Relaxed surfaces of NaCuO (I4/mmm)

Miller indices refer to the conventional cell with roughly a = 8.8 Å, c = 4.7 Å. A slab's termination, or an adsorbate's site, needn't be the most stable one. Unless it was free, the lattice is the bulk crystal's, which may come from another functional.

A (110) slab (8 Cu, 8 Na and 8 O atoms), relaxed in r2SCAN:
24
Lattice="4.6657 0 0 2.3328 6.1854 0 0 0 25.0464" pbc="T T F"
Na 4.666 2.085 7.41
Na 2.333 4.1 7.41
Cu 2.333 0 7.592
O 2.333 1.813 7.6
O 4.666 4.372 7.6
Cu 2.333 1.833 9.43
Cu 4.666 4.352 9.43
Cu 2.333 0 11.281
O 2.333 1.823 11.254
O 4.666 4.362 11.254
Na 4.666 2.023 11.45
Na 2.333 4.163 11.45
Na 2.333 2.023 13.596
Na 4.666 4.163 13.596
Cu 0 0 13.766
O 4.666 1.823 13.792
O 2.333 4.362 13.792
Cu 4.666 1.833 15.617
Cu 2.333 4.352 15.617
O 4.666 1.813 17.446
O 2.333 4.372 17.446
Cu 0 0 17.454
Na 2.333 2.085 17.636
Na 4.666 4.1 17.636

A (001) slab (20 Cu, 20 Na and 20 O atoms), relaxed in r2SCAN:
60
Lattice="8.7475 0 0 0 8.7475 0 0 0 24.1513" pbc="T T F"
O 2.581 0 7.424
O 6.167 0 7.424
Cu 1.3 1.3 7.402
Cu 7.448 1.3 7.402
Na 4.374 1.41 7.44
O 0 2.581 7.424
Na 1.41 4.374 7.44
Na 7.337 4.374 7.44
O 0 6.167 7.424
Na 4.374 7.337 7.44
Cu 1.3 7.448 7.402
Cu 7.448 7.448 7.402
Na 2.823 0 9.744
Na 5.924 0 9.744
O 4.374 1.793 9.735
Na 0 2.823 9.744
Cu 3.072 3.072 9.72
Cu 5.676 3.072 9.72
O 1.793 4.374 9.735
O 6.954 4.374 9.735
Cu 3.072 5.676 9.72
Cu 5.676 5.676 9.72
Na 0 5.924 9.744
O 4.374 6.954 9.735
O 2.578 0 12.076
O 6.169 0 12.076
Cu 1.302 1.302 12.076
Cu 7.445 1.302 12.076
Na 4.374 1.511 12.076
O 0 2.578 12.076
Na 1.511 4.374 12.076
Na 7.237 4.374 12.076
O 0 6.169 12.076
Na 4.374 7.237 12.076
Cu 1.302 7.445 12.076
Cu 7.445 7.445 12.076
Na 2.823 0 14.408
Na 5.924 0 14.408
O 4.374 1.793 14.417
Na 0 2.823 14.408
Cu 3.072 3.072 14.432
Cu 5.676 3.072 14.432
O 1.793 4.374 14.417
O 6.954 4.374 14.417
Cu 3.072 5.676 14.432
Cu 5.676 5.676 14.432
Na 0 5.924 14.408
O 4.374 6.954 14.417
O 2.581 0 16.727
O 6.167 0 16.727
Cu 1.3 1.3 16.749
Cu 7.448 1.3 16.749
Na 4.374 1.41 16.712
O 0 2.581 16.727
Na 1.41 4.374 16.712
Na 7.337 4.374 16.712
O 0 6.167 16.727
Na 4.374 7.337 16.712
Cu 1.3 7.448 16.749
Cu 7.448 7.448 16.749
